Relaxed point defects in Ba5Bi5O13 (C2)

Each is one defect in a periodic cell, named by the atoms that it adds and removes. Nearby atoms may have rearranged, and its site needn't be the most stable one. Unless it was free, the lattice is the bulk crystal's, which may come from another functional.

One interstitial H atom (Ba30Bi30HO78, charge +1), relaxed in HSE06:
139
Lattice="-5.5863 8.9523 0.0346 -5.5863 -8.9523 0.0346 -4.9305 0 25.2666" pbc="T T T"
Bi -5.568 3.423 0.037
Bi -5.535 -8.522 0.07
O -4.353 -0.933 0.949
O -4.399 5.049 0.961
O -4.378 -3.94 1.099
O -9.881 2.009 1.051
O -4.432 2.019 1.105
Ba -7.545 -5.537 1.222
Ba -1.912 -2.538 1.214
O -9.934 -0.941 1.192
Ba -7.491 0.428 1.233
O -7.002 -2.45 1.509
O -1.393 0.559 1.525
O -7.034 3.547 1.514
Bi -9.448 -2.706 2.625
Bi -3.875 0.266 2.599
Bi -9.446 3.304 2.624
O -5.792 -5.576 3.421
O -5.783 0.317 3.488
O -5.721 6.476 3.516
O -3.442 -1.552 3.701
O -3.486 4.369 3.756
Ba -5.761 -2.812 3.854
Ba -11.262 0.262 3.938
O -8.86 1.563 3.918
Ba -5.84 3.037 3.875
Bi -7.826 -5.978 4.994
Bi -7.753 6.052 5.045
Bi -7.733 -0.119 5.11
O -7.084 -4.2 5.862
O -7.02 7.851 5.96
O -6.812 1.493 6.134
O -6.669 4.332 6.07
Ba -9.739 -3.226 6.331
Ba -9.364 2.908 6.302
O -6.365 -7.218 6.362
O -3.813 -3.189 6.359
O -9.418 -0.307 6.418
Ba -4.219 -0.135 6.449
O -3.818 2.737 6.382
O -6.528 -1.439 6.465
H -6.206 -6.571 7.127
Bi -6.176 -3.409 7.627
Bi -6.064 2.832 7.658
Bi -11.676 -0.38 7.763
O -5.811 -5.577 8.26
O -5.738 6.523 8.314
O -8.064 -3.222 8.575
O -8 2.83 8.561
O -2.413 -0.219 8.651
O -5.443 0.961 8.708
Ba -7.912 -0.326 8.777
Ba -8.148 5.612 8.955
Ba -8.237 -6.413 9.149
Bi -10.077 -3.375 10.034
Bi -10.097 2.447 10.031
Bi -4.465 -0.561 10.061
O -9.59 -1.487 10.711
O -9.669 4.329 10.723
O -3.774 1.023 11.171
O -6.246 -0.603 11.312
O -11.844 2.392 11.313
O -6.234 5.502 11.321
O -8.91 -4.746 11.599
O -8.897 7.096 11.581
O -8.785 1.366 11.669
Ba -6.203 2.302 11.738
Ba -6.297 -3.616 11.771
Ba -11.984 -0.604 11.798
Bi -8.177 -0.523 12.611
Bi -8.146 5.366 12.653
Bi -8.125 -6.487 12.779
Ba -4.417 -0.693 13.767
Ba -10.018 -3.668 13.862
O -10.053 -0.822 13.949
Ba -9.884 2.272 13.922
O -10.077 5.07 13.92
O -7.345 0.913 14.039
O -4.421 2.15 13.992
O -7.445 6.891 14.014
O -7.47 -4.922 14.132
O -6.789 3.892 14.121
O -6.807 -2.037 14.152
O -12.359 0.986 14.201
Bi -6.102 -3.544 15.354
Bi -11.698 -0.544 15.404
Bi -6.119 2.413 15.371
Ba -8.014 -0.423 16.349
O -4.822 -1.99 16.411
Ba -8.056 5.606 16.395
Ba -8.108 -6.26 16.494
O -10.511 -5.003 16.533
O -10.405 0.853 16.541
O -8.031 2.917 16.787
O -7.983 -3.102 16.882
O -13.54 -0.03 16.913
Bi -9.965 -3.139 17.728
Bi -4.342 -0.176 17.656
Bi -9.956 2.786 17.713
O -12.299 -3.039 18.807
O -6.726 -0.083 18.763
O -12.296 2.921 18.867
Ba -6.272 2.88 18.945
Ba -6.255 -3.069 18.965
Ba -11.838 -0.079 19.017
O -9.531 4.574 19.039
O -9.533 -7.352 19.103
O -9.543 -1.418 19.148
O -9.421 -4.387 19.348
O -9.373 7.564 19.341
O -9.318 1.639 19.375
Bi -8.248 0.023 20.244
Bi -8.262 5.99 20.23
Bi -8.284 -5.93 20.276
O -7.071 -4.27 21.322
O -6.971 1.613 21.347
O -12.644 -1.343 21.371
Ba -4.642 0.209 21.439
Ba -10.266 -2.767 21.488
Ba -10.285 3.229 21.484
O -10.197 -5.524 21.946
O -10.228 0.461 21.923
O -10.216 6.391 21.923
Bi -6.564 -2.636 22.713
Bi -12.155 0.334 22.741
Bi -6.544 3.293 22.707
O -9.014 -2.453 23.815
O -9.03 3.503 23.828
O -14.603 0.51 23.883
Ba -8.523 -5.508 24.127
Ba -14.104 -2.523 24.136
Ba -8.526 0.464 24.098
O -11.643 -3.944 24.247
O -11.666 2.031 24.244
O -11.704 -0.991 24.298
O -6.038 -0.98 24.274
O -6.103 1.992 24.295
O -11.731 4.969 24.293
Bi -10.474 -2.549 25.296

One interstitial H atom (Ba30Bi30HO78, charge -1), loosely relaxed in HSE06:
139
Lattice="-5.5863 8.9523 0.0346 -5.5863 -8.9523 0.0346 -4.9305 0 25.2666" pbc="T T T"
Bi -5.523 -2.5 0.049
Bi -5.462 3.429 0.041
O -4.446 -6.827 0.981
O -4.319 -0.897 0.952
O -4.366 -3.914 1.077
Ba -1.929 -2.522 1.134
O -9.903 -0.897 1.128
O -4.012 5.086 1.074
Ba -7.43 -5.536 1.224
O -4.245 1.985 1.224
Ba -7.431 0.508 1.272
O -1.399 0.485 1.45
O -6.91 -2.332 1.588
O -7.359 3.304 1.923
Bi -3.776 0.313 2.581
Bi -9.344 -2.571 2.655
Bi -9.35 3.268 2.655
O -5.759 6.32 3.33
O -5.611 0.55 3.57
O -6.037 -5.849 3.723
O -3.45 -1.703 3.748
O -9.015 1.412 3.721
Ba -5.779 -3.023 3.886
Ba -11.313 0.173 3.865
Ba -5.611 3.284 3.888
O -8.77 -4.312 3.975
Bi -7.692 0.127 5.026
Bi -7.783 5.926 4.954
Bi -7.696 -6.055 5.062
O -7.047 7.7 5.855
O -6.621 -1.679 5.982
O -7.034 1.941 5.964
Ba -4.129 -0.205 6.227
O -6.917 -4.517 6.29
O -3.781 -3.36 6.329
Ba -9.314 -2.98 6.3
O -9.358 -0.211 6.35
O -6.209 4.713 6.348
O -6.547 -7.416 6.455
Ba -9.785 2.82 6.472
O -4.061 2.52 6.634
H -6.129 5.355 7.123
Bi -11.767 -0.426 7.649
Bi -6.038 -3.089 7.652
Bi -5.977 2.608 7.689
O -5.737 0.515 8.258
O -5.847 6.375 8.326
O -2.461 -0.206 8.537
O -7.945 -2.988 8.593
Ba -7.876 -6.291 8.744
O -8.2 2.684 8.743
O -5.438 -4.924 8.784
Ba -8.146 -0.281 8.98
Ba -8.244 5.439 9.13
Bi -10.105 -3.488 10.017
Bi -4.488 -0.382 9.954
Bi -10.045 2.424 10.06
O -4.003 1.505 10.632
O -9.706 -1.613 10.742
O -9.342 3.977 11.227
O -6.243 -0.44 11.285
O -6.237 5.335 11.283
O -11.847 2.458 11.468
O -8.91 1.117 11.566
O -8.93 7.173 11.566
O -8.773 -4.598 11.665
Ba -6.203 -3.678 11.67
Ba -6.407 2.383 11.741
Ba -11.908 -0.615 11.805
Bi -8.166 -6.475 12.603
Bi -8.165 -0.613 12.639
Bi -8.146 5.449 12.77
Ba -4.456 -0.665 13.803
Ba -10.012 2.308 13.763
Ba -9.915 -3.706 13.909
O -10.089 -0.917 13.929
O -4.536 2.147 13.919
O -7.475 0.913 14.005
O -10.023 5.114 14.018
O -7.407 -5.048 14.078
O -6.788 -2.082 14.068
O -7.514 7.036 14.111
O -12.369 0.965 14.197
O -6.823 3.967 14.16
Bi -6.143 -3.542 15.351
Bi -11.709 -0.557 15.4
Bi -6.146 2.44 15.364
Ba -8.058 -6.368 16.375
Ba -8.071 -0.347 16.392
O -10.447 -5.095 16.507
O -4.95 -1.98 16.45
O -10.422 0.914 16.518
Ba -8.143 5.671 16.484
O -8.058 -3.036 16.79
O -13.586 -0.091 16.939
O -8.004 2.963 16.893
Bi -10.001 -3.155 17.711
Bi -4.403 -0.138 17.702
Bi -9.985 2.826 17.69
O -12.34 -3.006 18.814
O -6.759 -0.002 18.751
O -12.365 2.96 18.764
Ba -6.309 -3.071 18.926
Ba -11.859 -0.075 19.031
Ba -6.273 2.917 18.98
O -9.55 -1.432 19.09
O -9.593 4.584 19.057
O -9.571 -7.392 19.168
O -9.444 -4.373 19.342
O -9.456 1.629 19.357
O -9.486 7.555 19.36
Bi -8.303 0.074 20.236
Bi -8.287 -5.913 20.258
Bi -8.306 6.022 20.272
O -7.074 -4.254 21.268
O -7.067 1.671 21.34
O -12.68 -1.357 21.356
Ba -10.295 -2.723 21.492
Ba -4.695 0.252 21.492
Ba -10.269 3.266 21.504
O -10.177 -5.54 21.91
O -10.225 0.411 21.905
O -10.181 6.346 21.954
Bi -6.586 -2.585 22.641
Bi -6.568 3.354 22.702
Bi -12.152 0.383 22.77
O -8.897 3.357 23.746
O -9.03 -2.395 23.797
O -14.562 0.574 23.851
Ba -8.529 -5.466 24.104
Ba -8.5 0.525 24.078
Ba -14.071 -2.489 24.163
O -5.991 -0.925 24.169
O -6.089 2.008 24.236
O -11.847 5.037 24.197
O -11.617 -3.92 24.29
O -11.74 -1.002 24.293
O -11.606 1.923 24.27
Bi -10.439 -8.487 25.292

One interstitial H atom (Ba30Bi30HO78, atomic moments summing to 0.9 μB), relaxed in HSE06:
139
Lattice="-5.5863 8.9523 0.0346 -5.5863 -8.9523 0.0346 -4.9305 0 25.2666" pbc="T T T"
Bi -5.541 -2.542 0.051
Bi -5.518 3.391 0.071
O -4.365 -0.925 0.966
O -9.967 2.077 0.976
O -4.413 -3.95 1.131
O -9.93 -0.953 1.117
O -4.174 5.026 1.104
Ba -7.459 -5.544 1.238
Ba -1.929 -2.571 1.179
Ba -7.457 0.457 1.246
O -4.297 1.981 1.22
O -6.984 -2.387 1.545
O -1.387 0.517 1.476
O -7.114 3.443 1.635
Bi -3.797 0.28 2.591
Bi -9.394 3.231 2.63
Bi -9.372 -2.602 2.655
O -5.748 6.342 3.429
O -5.726 -5.707 3.597
O -5.627 0.516 3.591
O -8.952 1.345 3.629
O -3.429 -1.677 3.747
O -8.767 -4.366 3.948
Ba -5.789 -2.967 3.876
Ba -11.307 0.173 3.897
Ba -5.61 3.276 3.864
Bi -7.779 5.939 5.007
Bi -7.713 -6.071 5.089
Bi -7.699 0.141 5.051
O -7.059 2.002 5.947
O -7.058 7.736 5.877
O -6.68 -1.695 6.025
O -6.806 -4.511 6.205
Ba -4.107 -0.227 6.244
Ba -9.33 -3.018 6.285
O -3.789 -3.237 6.394
O -9.386 -0.167 6.362
O -3.834 2.672 6.371
O -6.299 4.752 6.433
O -6.526 -7.403 6.48
Ba -9.822 2.886 6.483
H -6.158 5.406 7.197
Bi -6.058 -3.085 7.652
Bi -11.755 -0.393 7.67
Bi -6.073 2.626 7.716
O -5.752 0.527 8.224
O -5.82 6.403 8.329
O -2.47 -0.196 8.545
O -7.989 -3.085 8.571
Ba -7.909 -6.249 8.73
O -5.42 -4.95 8.748
O -7.979 2.769 8.725
Ba -8.163 -0.322 8.976
Ba -8.253 5.531 9.15
Bi -10.11 -3.498 10.037
Bi -4.518 -0.337 9.964
Bi -10.069 2.44 10.092
O -4.063 1.571 10.617
O -9.677 -1.622 10.744
O -9.345 3.991 11.231
O -6.281 -0.407 11.268
O -11.849 2.416 11.349
O -6.257 5.39 11.297
O -3.376 -1.757 11.557
O -8.958 1.124 11.59
O -8.781 -4.573 11.684
Ba -6.213 -3.655 11.713
Ba -6.458 2.413 11.747
Ba -11.907 -0.623 11.801
Bi -8.211 -6.473 12.594
Bi -8.185 -0.593 12.656
Bi -8.162 5.468 12.786
Ba -4.46 -0.663 13.825
Ba -10.047 2.301 13.803
Ba -9.903 -3.697 13.933
O -10.11 -0.901 13.911
O -4.522 2.195 13.867
O -7.376 -5.068 14.046
O -7.499 0.945 14.02
O -10.033 5.126 14.022
O -6.795 -2.073 14.09
O -7.548 7.05 14.137
O -12.42 0.951 14.189
O -6.818 4.007 14.205
Bi -6.154 -3.541 15.366
Bi -11.732 -0.559 15.395
Bi -6.149 2.449 15.367
Ba -8.038 -6.387 16.36
Ba -8.101 -0.336 16.417
O -10.429 -5.125 16.543
O -4.963 -2.007 16.493
O -10.46 0.97 16.476
Ba -8.149 5.666 16.496
O -8.073 -3.035 16.749
O -13.591 -0.108 16.917
O -7.977 2.93 16.884
Bi -9.997 -3.176 17.706
Bi -4.406 -0.146 17.707
Bi -9.969 2.823 17.699
O -12.321 -3.055 18.838
O -6.735 -0.03 18.767
O -12.336 2.932 18.767
Ba -6.315 -3.085 18.938
O -9.55 -1.39 19.02
Ba -11.866 -0.087 19.013
Ba -6.273 2.908 18.995
O -9.566 -7.379 19.147
O -9.58 4.597 19.062
O -9.337 -4.322 19.356
O -9.411 1.623 19.354
O -9.427 7.568 19.36
Bi -8.266 -5.931 20.25
Bi -8.295 0.041 20.236
Bi -8.299 6.004 20.279
O -7.02 -4.32 21.312
O -12.64 -1.365 21.342
O -7.079 1.643 21.348
Ba -10.282 -2.747 21.493
Ba -4.7 0.231 21.479
Ba -10.254 3.223 21.514
O -10.202 -5.536 21.897
O -10.22 0.4 21.904
O -10.187 6.38 21.95
Bi -6.571 -2.625 22.669
Bi -12.153 0.335 22.749
Bi -6.577 3.327 22.715
O -9.024 -2.461 23.823
O -14.582 0.529 23.843
O -8.869 3.413 23.779
Ba -8.513 -5.496 24.093
Ba -8.508 0.482 24.1
Ba -14.099 -2.551 24.181
O -6.037 -0.947 24.197
O -11.612 1.925 24.249
O -6.096 1.987 24.25
O -11.778 5.006 24.243
O -11.631 -3.959 24.28
O -11.732 -1.036 24.279
Bi -10.451 -8.515 25.294
